Relaxed surfaces of Ti2BiO (Immm)

Miller indices refer to the conventional cell with roughly a = 3.1 Å, b = 21.5 Å, c = 4.2 Å. A slab's termination, or an adsorbate's site, needn't be the most stable one. Unless it was free, the lattice is the bulk crystal's, which may come from another functional.

A (010) slab (2 Bi, 2 O and 4 Ti atoms, net moment 1.7 μB), relaxed in r2SCAN:
8
Lattice="3.0503 0 0 0 4.1598 0 0 0 22.3904" pbc="T T F"
Bi 0 0 7.362
Ti 1.525 2.08 8.976
Ti 0 0 10.393
O 0 2.08 10.444
O 1.525 0 11.947
Ti 1.525 2.08 11.997
Ti 0 0 13.415
Bi 1.525 2.08 15.028

A (071) slab (8 Bi, 8 O and 16 Ti atoms, net moment 4.3 μB), relaxed in r2SCAN with the first 14 atoms held:
32
Lattice="3.0503 0 0 1.5252 18.6197 0 0 0 27.2462" pbc="T T F"
Bi 3.05 1.221 12.092
Ti 1.525 3.861 12.117
Ti 3.05 6.378 12.296
Ti 1.525 8.989 12.357
Ti 3.05 11.506 12.536
Bi 1.525 14.146 12.561
O 3.05 8.025 13.566
O 1.525 10.594 13.68
Bi 3.05 4.473 14.685
Ti 1.525 7.113 14.71
Ti 3.05 9.63 14.889
Ti 1.525 12.242 14.95
Ti 3.05 14.759 15.129
Bi 1.525 17.399 15.154
Bi 1.525 7.611 7.28
Ti 3.05 5.111 7.675
O 1.525 3.841 8.388
Ti 3.05 3.234 9.706
Ti 1.525 5.624 9.743
Ti 3.05 8.169 9.88
Bi 1.525 10.814 9.974
O 3.05 4.772 11.035
O 1.525 7.284 11.048
O 3.05 11.336 16.198
O 1.525 13.848 16.211
Bi 3.05 7.806 17.272
Ti 1.525 10.45 17.366
Ti 3.05 12.996 17.503
Ti 1.525 15.386 17.54
O 3.05 14.778 18.858
Ti 1.525 13.509 19.571
Bi 3.05 11.009 19.966
